Relaxed crystal structures

CrCl2 (Immm), relaxed in r2SCAN+rVV10:
{"group": "Immm", "cell": {"a": 6.694, "b": 6.396, "c": 3.395}, "sites": [["Cr", "2a", 0, 0, 0], ["Cl", "4f", 0.2561, 0.5, 0]]}

NaCrCl2 (P2/c), relaxed in r2SCAN+rVV10:
{"group": "P2/c", "cell": {"a": 8.035, "b": 3.851, "c": 6.687, "beta": 105.99}, "sites": [["Na", "2e", 0, 0.2339, 0.25], ["Cr", "2f", 0.5, 0.6906, 0.25], ["Cl", "4g", 0.2021, 0.2676, 0.6497]]}

K2CrCl4 (P4/mmm), relaxed in r2SCAN+rVV10:
{"group": "P4/mmm", "cell": {"a": 7.128, "c": 3.966}, "sites": [["Cr", "1a", 0, 0, 0], ["K", "2e", 0, 0.5, 0.5], ["Cl", "4j", 0.2325, 0.2325, 0]]}

CrCl2 (Immm), relaxed in r2SCAN+U+rVV10:
{"group": "Immm", "cell": {"a": 6.686, "b": 6.35, "c": 3.435}, "sites": [["Cr", "2a", 0, 0, 0], ["Cl", "4f", 0.2562, 0.5, 0]]}
